Relaxed crystal structures

CoAl31O48 (R3), relaxed in r2SCAN:
{"group": "R3", "cell": {"a": 9.519, "c": 25.991}, "sites": [["Co", "3a", 0, 0, 0], ["Al", "3a", 0, 0, 0.0991], ["Al", "3a", 0, 0, 0.2466], ["Al", "3a", 0, 0, 0.3484], ["Al", "3a", 0, 0, 0.4966], ["Al", "3a", 0, 0, 0.5984], ["Al", "3a", 0, 0, 0.7464], ["Al", "3a", 0, 0, 0.8486], ["Al", "9b", 0.0003, 0.5003, 0.4967], ["Al", "9b", 0.0005, 0.4999, 0.5987], ["Al", "9b", 0.0002, 0.5002, 0.8486], ["Al", "9b", 0.1665, 0.3335, 0.3299], ["Al", "9b", 0.1663, 0.3339, 0.4317], ["Al", "9b", 0.1661, 0.8313, 0.0801], ["Al", "9b", 0.1664, 0.8321, 0.6813], ["Al", "9b", 0.1666, 0.3337, 0.5798], ["O", "9b", 0.0001, 0.1533, 0.5474], ["O", "9b", 0, 0.3469, 0.2975], ["O", "9b", 0.0001, 0.6533, 0.5475], ["O", "9b", 0.0002, 0.847, 0.2975], ["O", "9b", 0.0006, 0.3475, 0.7974], ["O", "9b", 0.0132, 0.18, 0.3809], ["O", "9b", 0.0134, 0.833, 0.131], ["O", "9b", 0.0131, 0.8333, 0.6307], ["O", "9b", 0.0137, 0.1803, 0.8808], ["O", "9b", 0.0141, 0.6805, 0.3809], ["O", "9b", 0.1532, 0.153, 0.7975], ["O", "9b", 0.1542, 0.0006, 0.0481], ["O", "9b", 0.1642, 0.6803, 0.631], ["O", "9b", 0.166, 0.4866, 0.3808], ["O", "9b", 0.1664, 0.6797, 0.1308], ["O", "9b", 0.1667, 0.4865, 0.8809]]}

NiAl31O48 (P1), relaxed in r2SCAN:
{"group": "P1", "cell": {"a": 9.513, "b": 9.528, "c": 10.271, "alpha": 62.42, "beta": 89.78, "gamma": 119.89}, "sites": [["Ni", "1a", 0.4237, 0.8478, 0.2284], ["Al", "1a", 0.0746, 0.1485, 0.2776], ["Al", "1a", 0.3238, 0.1478, 0.0283], ["Al", "1a", 0.1776, 0.8547, 0.4721], ["Al", "1a", 0.4257, 0.8522, 0.7219], ["Al", "1a", 0.0739, 0.1476, 0.7788], ["Al", "1a", 0.3249, 0.1489, 0.528], ["Al", "1a", 0.1765, 0.8524, 0.9709], ["Al", "1a", 0.4262, 0.3525, 0.222], ["Al", "1a", 0.075, 0.6484, 0.2742], ["Al", "1a", 0.3233, 0.647, 0.0279], ["Al", "1a", 0.1739, 0.3495, 0.4735], ["Al", "1a", 0.4263, 0.3516, 0.7228], ["Al", "1a", 0.0743, 0.6479, 0.7775], ["Al", "1a", 0.3264, 0.6472, 0.5291], ["Al", "1a", 0.1755, 0.3518, 0.9723], ["Al", "1a", 0.9263, 0.8524, 0.2218], ["Al", "1a", 0.574, 0.1477, 0.2772], ["Al", "1a", 0.8239, 0.1496, 0.0279], ["Al", "1a", 0.6783, 0.8519, 0.4734], ["Al", "1a", 0.9261, 0.852, 0.7221], ["Al", "1a", 0.5742, 0.1478, 0.7785], ["Al", "1a", 0.8237, 0.148, 0.5279], ["Al", "1a", 0.6745, 0.8512, 0.9715], ["Al", "1a", 0.9253, 0.3516, 0.2223], ["Al", "1a", 0.5737, 0.6478, 0.2787], ["Al", "1a", 0.8238, 0.6487, 0.0277], ["Al", "1a", 0.6765, 0.3523, 0.4719], ["Al", "1a", 0.9258, 0.3518, 0.7222], ["Al", "1a", 0.5739, 0.6477, 0.7783], ["Al", "1a", 0.8249, 0.6481, 0.5272], ["Al", "1a", 0.6755, 0.3528, 0.972], ["O", "1a", 0.2241, 0.7508, 0.3724], ["O", "1a", 0.2779, 0.2506, 0.125], ["O", "1a", 0.3755, 0.0976, 0.3752], ["O", "1a", 0.1249, 0.9033, 0.1245], ["O", "1a", 0.0294, 0.9037, 0.3744], ["O", "1a", 0.4737, 0.1059, 0.1239], ["O", "1a", 0.2216, 0.7505, 0.8731], ["O", "1a", 0.2777, 0.2487, 0.6264], ["O", "1a", 0.3754, 0.0972, 0.8753], ["O", "1a", 0.1254, 0.9037, 0.6245], ["O", "1a", 0.0278, 0.9029, 0.8751], ["O", "1a", 0.4722, 0.097, 0.6251], ["O", "1a", 0.2218, 0.2498, 0.3753], ["O", "1a", 0.2706, 0.7438, 0.1228], ["O", "1a", 0.3753, 0.5898, 0.3818], ["O", "1a", 0.124, 0.4023, 0.1247], ["O", "1a", 0.028, 0.4028, 0.3753], ["O", "1a", 0.4714, 0.5971, 0.1255], ["O", "1a", 0.2214, 0.2497, 0.8754], ["O", "1a", 0.2781, 0.7498, 0.6244], ["O", "1a", 0.3747, 0.5967, 0.8752], ["O", "1a", 0.1249, 0.4031, 0.6255], ["O", "1a", 0.028, 0.4032, 0.8747], ["O", "1a", 0.4728, 0.5962, 0.6266], ["O", "1a", 0.7226, 0.7501, 0.3752], ["O", "1a", 0.7781, 0.2501, 0.1254], ["O", "1a", 0.8758, 0.0969, 0.3756], ["O", "1a", 0.6246, 0.9027, 0.1269], ["O", "1a", 0.5299, 0.9038, 0.3815], ["O", "1a", 0.9712, 0.0966, 0.1251], ["O", "1a", 0.7218, 0.7501, 0.8749], ["O", "1a", 0.7783, 0.2498, 0.6254], ["O", "1a", 0.8737, 0.0959, 0.8761], ["O", "1a", 0.6256, 0.9028, 0.6263], ["O", "1a", 0.5276, 0.9029, 0.8753], ["O", "1a", 0.9715, 0.0967, 0.6256], ["O", "1a", 0.7219, 0.2498, 0.3751], ["O", "1a", 0.7775, 0.7515, 0.1248], ["O", "1a", 0.8763, 0.5974, 0.3743], ["O", "1a", 0.6258, 0.4056, 0.1248], ["O", "1a", 0.5286, 0.4034, 0.3752], ["O", "1a", 0.9695, 0.5957, 0.1247], ["O", "1a", 0.7221, 0.2506, 0.8749], ["O", "1a", 0.7794, 0.7504, 0.6247], ["O", "1a", 0.8751, 0.5972, 0.874], ["O", "1a", 0.6257, 0.4035, 0.6248], ["O", "1a", 0.5284, 0.4043, 0.8742], ["O", "1a", 0.974, 0.5981, 0.6226]]}

FeAl31O48 (R3), relaxed in r2SCAN:
{"group": "R3", "cell": {"a": 9.54, "c": 26.036}, "sites": [["Fe", "3a", 0, 0, 0], ["Al", "3a", 0, 0, 0.1045], ["Al", "3a", 0, 0, 0.2531], ["Al", "3a", 0, 0, 0.355], ["Al", "3a", 0, 0, 0.5031], ["Al", "3a", 0, 0, 0.6051], ["Al", "3a", 0, 0, 0.7533], ["Al", "3a", 0, 0, 0.8552], ["Al", "9b", 0.0001, 0.4999, 0.0031], ["Al", "9b", 0.0001, 0.4996, 0.8548], ["Al", "9b", 0.002, 0.501, 0.3554], ["Al", "9b", 0.0018, 0.5017, 0.2528], ["Al", "9b", 0.1663, 0.8328, 0.8362], ["Al", "9b", 0.167, 0.3342, 0.0867], ["Al", "9b", 0.1674, 0.3362, 0.9378], ["Al", "9b", 0.1665, 0.8332, 0.4384], ["O", "9b", 0.0003, 0.6531, 0.0541], ["O", "9b", 0.0001, 0.847, 0.8041], ["O", "9b", 0.0008, 0.8478, 0.3039], ["O", "9b", 0.0123, 0.8342, 0.6375], ["O", "9b", 0.0134, 0.1799, 0.8878], ["O", "9b", 0.0135, 0.3344, 0.1379], ["O", "9b", 0.0137, 0.1801, 0.3874], ["O", "9b", 0.0141, 0.3337, 0.6375], ["O", "9b", 0.0137, 0.6794, 0.8868], ["O", "9b", 0.0142, 0.8337, 0.1375], ["O", "9b", 0.153, 0.0002, 0.554], ["O", "9b", 0.1574, 0.6804, 0.6365], ["O", "9b", 0.1586, 0.0027, 0.0558], ["O", "9b", 0.1675, 0.4866, 0.3876], ["O", "9b", 0.1668, 0.4866, 0.8874], ["O", "9b", 0.167, 0.6803, 0.1373]]}

FeAl31O48 (R3), relaxed in PBE0:
{"group": "R3", "cell": {"a": 9.526, "c": 26}, "sites": [["Fe", "3a", 0, 0, 0], ["Al", "3a", 0, 0, 0.1043], ["Al", "3a", 0, 0, 0.2527], ["Al", "3a", 0, 0, 0.3546], ["Al", "3a", 0, 0, 0.5027], ["Al", "3a", 0, 0, 0.6047], ["Al", "3a", 0, 0, 0.753], ["Al", "3a", 0, 0, 0.8548], ["Al", "9b", 0.0001, 0.4999, 0.0027], ["Al", "9b", 0, 0.5002, 0.1047], ["Al", "9b", 0, 0.4996, 0.8545], ["Al", "9b", 0.0023, 0.5013, 0.3549], ["Al", "9b", 0.0016, 0.5016, 0.2525], ["Al", "9b", 0.1663, 0.8328, 0.8359], ["Al", "9b", 0.1669, 0.3341, 0.0863], ["Al", "9b", 0.1675, 0.3361, 0.9374], ["O", "9b", 0.0003, 0.6531, 0.0538], ["O", "9b", 0.0001, 0.847, 0.8038], ["O", "9b", 0.0008, 0.8479, 0.3035], ["O", "9b", 0.0123, 0.8342, 0.6371], ["O", "9b", 0.0137, 0.1802, 0.387], ["O", "9b", 0.0135, 0.18, 0.8874], ["O", "9b", 0.0135, 0.3343, 0.1375], ["O", "9b", 0.0141, 0.3338, 0.6371], ["O", "9b", 0.0137, 0.6794, 0.8865], ["O", "9b", 0.0142, 0.8337, 0.1371], ["O", "9b", 0.1529, 0.0001, 0.5536], ["O", "9b", 0.1583, 0.0026, 0.0553], ["O", "9b", 0.1578, 0.6805, 0.6361], ["O", "9b", 0.1675, 0.4866, 0.3872], ["O", "9b", 0.1668, 0.4865, 0.887], ["O", "9b", 0.167, 0.6804, 0.1369]]}

MnAl31O48 (P1), relaxed in r2SCAN:
{"group": "P1", "cell": {"a": 9.525, "b": 9.538, "c": 10.285, "alpha": 62.41, "beta": 89.74, "gamma": 119.85}, "sites": [["Mn", "1a", 0.4253, 0.8526, 0.22], ["Al", "1a", 0.0744, 0.1483, 0.2776], ["Al", "1a", 0.3232, 0.1491, 0.0269], ["Al", "1a", 0.1766, 0.8533, 0.4717], ["Al", "1a", 0.4254, 0.8522, 0.7212], ["Al", "1a", 0.0741, 0.1476, 0.7782], ["Al", "1a", 0.3243, 0.1479, 0.528], ["Al", "1a", 0.1751, 0.8509, 0.9704], ["Al", "1a", 0.4257, 0.3522, 0.2218], ["Al", "1a", 0.0719, 0.6465, 0.275], ["Al", "1a", 0.3225, 0.6456, 0.0264], ["Al", "1a", 0.1748, 0.3498, 0.4734], ["Al", "1a", 0.4263, 0.352, 0.7222], ["Al", "1a", 0.0738, 0.6479, 0.7766], ["Al", "1a", 0.3271, 0.6478, 0.5287], ["Al", "1a", 0.1752, 0.3515, 0.9721], ["Al", "1a", 0.9261, 0.8526, 0.2216], ["Al", "1a", 0.5749, 0.1487, 0.2786], ["Al", "1a", 0.8259, 0.1513, 0.0263], ["Al", "1a", 0.6779, 0.8525, 0.4736], ["Al", "1a", 0.926, 0.852, 0.7219], ["Al", "1a", 0.5741, 0.1476, 0.7784], ["Al", "1a", 0.8241, 0.148, 0.5281], ["Al", "1a", 0.6755, 0.8516, 0.9711], ["Al", "1a", 0.9252, 0.3514, 0.2221], ["Al", "1a", 0.5742, 0.6455, 0.2797], ["Al", "1a", 0.8232, 0.6484, 0.0279], ["Al", "1a", 0.676, 0.3517, 0.4724], ["Al", "1a", 0.926, 0.3521, 0.7214], ["Al", "1a", 0.574, 0.6482, 0.7779], ["Al", "1a", 0.8244, 0.6481, 0.5272], ["Al", "1a", 0.6755, 0.3541, 0.9717], ["O", "1a", 0.2222, 0.7503, 0.3721], ["O", "1a", 0.2775, 0.2507, 0.1247], ["O", "1a", 0.375, 0.0971, 0.3751], ["O", "1a", 0.1248, 0.9029, 0.1243], ["O", "1a", 0.0289, 0.9035, 0.3741], ["O", "1a", 0.4747, 0.1105, 0.1221], ["O", "1a", 0.2212, 0.7504, 0.8716], ["O", "1a", 0.2773, 0.2471, 0.6272], ["O", "1a", 0.3751, 0.0963, 0.8758], ["O", "1a", 0.1248, 0.9033, 0.624], ["O", "1a", 0.0274, 0.9026, 0.875], ["O", "1a", 0.472, 0.0968, 0.625], ["O", "1a", 0.2218, 0.2498, 0.375], ["O", "1a", 0.2659, 0.7397, 0.1208], ["O", "1a", 0.3762, 0.5882, 0.3829], ["O", "1a", 0.1234, 0.4015, 0.1242], ["O", "1a", 0.028, 0.4027, 0.3753], ["O", "1a", 0.4711, 0.5972, 0.1255], ["O", "1a", 0.2214, 0.2497, 0.8751], ["O", "1a", 0.2774, 0.7493, 0.6241], ["O", "1a", 0.3743, 0.5964, 0.875], ["O", "1a", 0.1254, 0.4035, 0.6249], ["O", "1a", 0.0279, 0.4031, 0.8743], ["O", "1a", 0.4728, 0.5963, 0.6267], ["O", "1a", 0.7224, 0.7505, 0.3749], ["O", "1a", 0.7777, 0.2496, 0.1255], ["O", "1a", 0.8759, 0.0971, 0.3755], ["O", "1a", 0.6277, 0.9046, 0.1237], ["O", "1a", 0.5306, 0.9048, 0.384], ["O", "1a", 0.9714, 0.0967, 0.1245], ["O", "1a", 0.7217, 0.7499, 0.8749], ["O", "1a", 0.7781, 0.2498, 0.6254], ["O", "1a", 0.8746, 0.0968, 0.8748], ["O", "1a", 0.626, 0.9028, 0.6276], ["O", "1a", 0.5271, 0.9025, 0.8757], ["O", "1a", 0.9719, 0.0968, 0.6253], ["O", "1a", 0.7224, 0.2502, 0.3756], ["O", "1a", 0.7775, 0.7508, 0.1251], ["O", "1a", 0.875, 0.5969, 0.3746], ["O", "1a", 0.626, 0.4063, 0.1251], ["O", "1a", 0.5283, 0.4021, 0.3755], ["O", "1a", 0.9674, 0.5944, 0.125], ["O", "1a", 0.7217, 0.2504, 0.8751], ["O", "1a", 0.7793, 0.7506, 0.6245], ["O", "1a", 0.8749, 0.5973, 0.8739], ["O", "1a", 0.6253, 0.4032, 0.6247], ["O", "1a", 0.5284, 0.4049, 0.8734], ["O", "1a", 0.9728, 0.5974, 0.6232]]}

Al31VO48 (R3), relaxed in r2SCAN:
{"group": "R3", "cell": {"a": 9.54, "c": 26.04}, "sites": [["Al", "3a", 0, 0, 0], ["Al", "3a", 0, 0, 0.1018], ["Al", "3a", 0, 0, 0.2492], ["Al", "3a", 0, 0, 0.4999], ["Al", "3a", 0, 0, 0.6018], ["Al", "3a", 0, 0, 0.7499], ["Al", "3a", 0, 0, 0.8519], ["Al", "9b", 0.0002, 0.5001, 0.2499], ["Al", "9b", 0.0001, 0.4995, 0.5], ["Al", "9b", 0.0013, 0.5007, 0.6016], ["Al", "9b", 0.0025, 0.5007, 0.7504], ["Al", "9b", 0.1664, 0.8317, 0.4355], ["Al", "9b", 0.1664, 0.8328, 0.1853], ["Al", "9b", 0.1665, 0.3334, 0.6853], ["Al", "9b", 0.1675, 0.8319, 0.3333], ["V", "3a", 0, 0, 0.3527], ["O", "9b", 0.0003, 0.3473, 0.0508], ["O", "9b", 0.0007, 0.3469, 0.5505], ["O", "9b", 0.001, 0.654, 0.8015], ["O", "9b", 0.0019, 0.1578, 0.2994], ["O", "9b", 0.0136, 0.1801, 0.1343], ["O", "9b", 0.014, 0.1801, 0.6341], ["O", "9b", 0.0138, 0.6803, 0.6342], ["O", "9b", 0.0137, 0.8241, 0.3854], ["O", "9b", 0.0136, 0.8336, 0.8844], ["O", "9b", 0.153, 0.0001, 0.801], ["O", "9b", 0.1529, 0.152, 0.0511], ["O", "9b", 0.1531, 0.153, 0.5509], ["O", "9b", 0.1668, 0.4867, 0.134], ["O", "9b", 0.1669, 0.4866, 0.6342], ["O", "9b", 0.1668, 0.6806, 0.8841], ["O", "9b", 0.1676, 0.6787, 0.3842]]}

CuAl31O48 (R3), relaxed in r2SCAN:
{"group": "R3", "cell": {"a": 9.53, "c": 26.019}, "sites": [["Cu", "3a", 0, 0, 0], ["Al", "3a", 0, 0, 0.1015], ["Al", "3a", 0, 0, 0.2496], ["Al", "3a", 0, 0, 0.3514], ["Al", "3a", 0, 0, 0.4995], ["Al", "3a", 0, 0, 0.6014], ["Al", "3a", 0, 0, 0.7495], ["Al", "3a", 0, 0, 0.8517], ["Al", "9b", 0.0004, 0.5004, 0.2493], ["Al", "9b", 0.0001, 0.5005, 0.4995], ["Al", "9b", 0.0002, 0.4999, 0.8515], ["Al", "9b", 0.0002, 0.5007, 0.3512], ["Al", "9b", 0.1663, 0.3334, 0.3329], ["Al", "9b", 0.1666, 0.3338, 0.4348], ["Al", "9b", 0.1667, 0.3345, 0.9347], ["Al", "9b", 0.1666, 0.8314, 0.0832], ["O", "9b", 0, 0.1531, 0.5504], ["O", "9b", 0, 0.6527, 0.0506], ["O", "9b", 0.0006, 0.8475, 0.3004], ["O", "9b", 0.0134, 0.1799, 0.3839], ["O", "9b", 0.0135, 0.3335, 0.134], ["O", "9b", 0.0135, 0.6797, 0.8835], ["O", "9b", 0.0125, 0.8337, 0.6338], ["O", "9b", 0.0137, 0.1802, 0.884], ["O", "9b", 0.0138, 0.3336, 0.6339], ["O", "9b", 0.0138, 0.8333, 0.134], ["O", "9b", 0.1531, 0.153, 0.8006], ["O", "9b", 0.1575, 0.0022, 0.0522], ["O", "9b", 0.1595, 0.6808, 0.6334], ["O", "9b", 0.1668, 0.4865, 0.8839], ["O", "9b", 0.1666, 0.4866, 0.3839], ["O", "9b", 0.1667, 0.6798, 0.1338]]}
